Relaxed structures from a DFT study of B on Si's site next to interstitial Cr in Si (Fd-3m)

They can include metastable forms, forms that only their symmetry keeps from distorting, and reference structures, such as a clean host or a free molecule. Many lattices were held, and may come from another functional. Learned potentials proposed many of the starting structures, and made any amorphous part.

A supercell with the defect (1 B, 1 Cr and 215 Si atoms, net moment 5 μB), relaxed in HSE06:
217
Lattice="16.3327 0 0 0 0 16.3327 0 -16.3327 0" pbc="T T T"
Si 0.678 -15.655 0.68
Si 6.12 -15.655 0.675
Si 11.575 -15.653 0.679
Si 3.408 -12.929 0.687
Si 8.847 -12.932 0.68
Si 14.292 -12.937 0.678
Si 0.682 -10.203 0.686
Si 6.125 -10.207 0.681
Si 11.571 -10.209 0.68
Si 3.401 -7.484 0.684
Si 8.846 -7.487 0.681
Si 14.293 -7.482 0.674
Si 0.68 -4.762 0.679
Si 6.122 -4.763 0.684
Si 11.567 -4.769 0.687
Si 3.401 -2.042 0.679
Si 8.841 -2.043 0.686
Si 14.294 -2.04 0.68
Si 4.767 -14.293 2.044
Si 10.211 -14.292 2.04
Si 15.653 -14.293 2.043
Si 2.041 -11.568 2.045
Si 7.487 -11.569 2.04
Si 12.932 -11.572 2.039
Si 4.763 -8.846 2.042
Si 10.209 -8.848 2.04
Si 15.653 -8.838 2.049
Si 2.04 -6.121 2.045
Si 7.485 -6.124 2.042
Si 12.933 -6.128 2.043
Si 4.76 -3.4 2.046
Si 10.207 -3.402 2.045
Si 15.654 -3.401 2.043
Si 2.041 -0.682 2.043
Si 7.478 -0.681 2.049
Si 12.933 -0.681 2.043
Si 3.402 -15.653 3.404
Si 8.853 -15.655 3.407
Si 14.294 -15.655 3.406
Si 0.681 -12.932 3.405
Si 6.125 -12.93 3.403
Si 11.571 -12.932 3.404
Si 3.401 -10.205 3.405
Si 8.846 -10.207 3.402
Si 14.293 -10.215 3.406
Si 0.677 -7.471 3.417
Si 6.122 -7.484 3.405
Si 11.568 -7.487 3.402
Si 3.397 -4.759 3.41
Si 8.843 -4.763 3.405
Si 14.292 -4.763 3.404
Si 0.678 -2.04 3.408
Si 6.111 -2.039 3.417
Si 11.57 -2.042 3.406
Si 2.043 -14.293 4.763
Si 7.484 -14.293 4.76
Si 12.932 -14.293 4.766
Si 4.764 -11.567 4.763
Si 10.208 -11.568 4.761
Si 15.652 -11.58 4.775
Si 2.04 -8.842 4.767
Si 7.485 -8.846 4.764
Si 12.933 -8.845 4.76
Si 4.762 -6.122 4.766
Si 10.207 -6.124 4.763
Si 15.654 -6.102 4.786
Si 2.037 -3.397 4.775
Si 7.482 -3.4 4.767
Si 12.932 -3.404 4.763
Si 4.742 -0.682 4.785
Si 10.22 -0.679 4.775
Si 15.652 -0.68 4.772
Si 0.688 -15.652 6.13
Si 6.123 -15.653 6.125
Si 11.592 -15.656 6.143
Si 14.295 -12.953 6.143
Si 3.404 -12.931 6.123
Si 8.841 -12.929 6.12
Si 0.68 -10.209 6.127
Si 6.122 -10.205 6.127
Si 11.567 -10.202 6.119
Si 3.397 -7.479 6.13
Si 8.843 -7.484 6.126
Si 14.292 -7.485 6.125
Si 6.117 -4.759 6.13
Si 11.569 -4.766 6.123
Si 8.848 -2.042 6.127
Si 14.29 -2.049 6.13
Si 0.671 -4.727 6.162
Si 3.366 -2.033 6.161
Si 4.764 -14.293 7.484
Si 10.199 -14.299 7.472
Si 15.655 -14.322 7.512
Si 2.043 -11.57 7.484
Si 7.483 -11.568 7.486
Si 12.939 -11.559 7.471
Si 4.76 -8.842 7.487
Si 10.207 -8.843 7.487
Si 15.655 -8.845 7.486
Si 2.037 -6.112 7.49
Si 7.482 -6.121 7.487
Si 12.932 -6.125 7.483
Si 4.752 -3.397 7.49
Si 10.21 -3.404 7.484
Si 15.659 -3.345 7.543
Si 1.985 -0.688 7.543
Si 7.485 -0.682 7.487
Si 12.962 -0.684 7.512
Si 3.397 -15.652 8.84
Si 8.847 -15.655 8.849
Si 0.686 -12.94 8.841
Si 6.122 -12.932 8.847
Si 11.543 -12.903 8.805
Si 3.401 -10.209 8.847
Si 8.841 -10.203 8.846
Si 14.294 -10.208 8.848
Si 0.679 -7.481 8.849
Si 6.11 -7.472 8.85
Si 11.571 -7.484 8.847
Si 8.848 -4.762 8.847
Si 14.291 -4.76 8.839
Si 6.119 -2.04 8.849
Si 11.578 -2.048 8.841
Si 14.435 -15.797 8.905
Si 3.365 -4.727 8.856
Si 0.522 -1.885 9.005
Si 12.918 -14.277 10.106
Si 2.016 -14.322 10.205
Si 7.485 -14.293 10.207
Si 4.753 -11.58 10.208
Si 10.204 -11.564 10.212
Si 15.66 -11.577 10.2
Si 2.041 -8.845 10.206
Si 7.478 -8.838 10.207
Si 12.933 -8.845 10.206
Si 4.742 -6.102 10.206
Si 10.22 -6.113 10.208
Si 15.653 -6.115 10.207
Si 7.485 -3.401 10.206
Si 12.963 -3.376 10.203
Si 1.985 -3.345 10.201
Si 4.755 -0.68 10.208
Si 10.217 -0.687 10.201
B 15.665 -0.688 10.195
Si 0.623 -15.797 11.425
Si 14.437 -1.984 11.423
Cr 14.365 -15.728 11.495
Si 6.121 -15.655 11.566
Si 11.578 -15.66 11.563
Si 3.385 -12.953 11.565
Si 8.849 -12.937 11.568
Si 14.298 -12.938 11.562
Si 0.679 -10.208 11.566
Si 6.121 -10.215 11.567
Si 11.575 -10.21 11.568
Si 3.403 -7.485 11.568
Si 8.853 -7.482 11.567
Si 14.294 -7.483 11.566
Si 0.688 -4.76 11.569
Si 6.123 -4.763 11.568
Si 11.592 -4.745 11.565
Si 3.398 -2.049 11.57
Si 8.847 -2.04 11.566
Si 4.762 -14.293 12.928
Si 10.219 -14.294 12.927
Si 15.754 -14.277 12.941
Si 2.056 -11.559 12.921
Si 7.488 -11.572 12.928
Si 12.934 -11.58 12.926
Si 4.768 -8.845 12.927
Si 10.211 -8.848 12.928
Si 15.654 -8.845 12.927
Si 2.044 -6.125 12.928
Si 7.484 -6.128 12.927
Si 12.933 -6.122 12.927
Si 4.764 -3.404 12.928
Si 10.199 -3.416 12.921
Si 15.657 -3.376 12.897
Si 12.917 -0.783 12.942
Si 2.016 -0.684 12.898
Si 7.485 -0.681 12.927
Si 3.384 -15.656 14.268
Si 8.848 -15.653 14.285
Si 14.297 -15.66 14.282
Si 0.723 -12.903 14.317
Si 6.123 -12.932 14.289
Si 11.57 -12.931 14.29
Si 3.408 -10.202 14.293
Si 8.848 -10.209 14.289
Si 14.292 -10.21 14.285
Si 0.681 -7.484 14.289
Si 6.125 -7.487 14.292
Si 11.571 -7.484 14.289
Si 3.404 -4.766 14.291
Si 8.84 -4.769 14.293
Si 14.295 -4.746 14.268
Si 11.542 -2.084 14.319
Si 0.686 -2.048 14.282
Si 6.122 -2.042 14.29
Si 7.487 -14.293 15.649
Si 12.933 -14.295 15.64
Si 12.932 -8.848 15.649
Si 15.652 -6.113 15.64
Si 4.752 -0.679 15.641
Si 15.659 -0.687 15.643
Si 2.055 -14.299 15.661
Si 4.766 -11.568 15.652
Si 10.209 -11.569 15.651
Si 15.648 -11.564 15.656
Si 2.041 -8.843 15.653
Si 7.487 -8.848 15.651
Si 4.764 -6.124 15.653
Si 10.208 -6.126 15.652
Si 2.043 -3.404 15.65
Si 7.483 -3.402 15.653
Si 12.939 -3.416 15.662
Si 10.203 -0.676 15.657
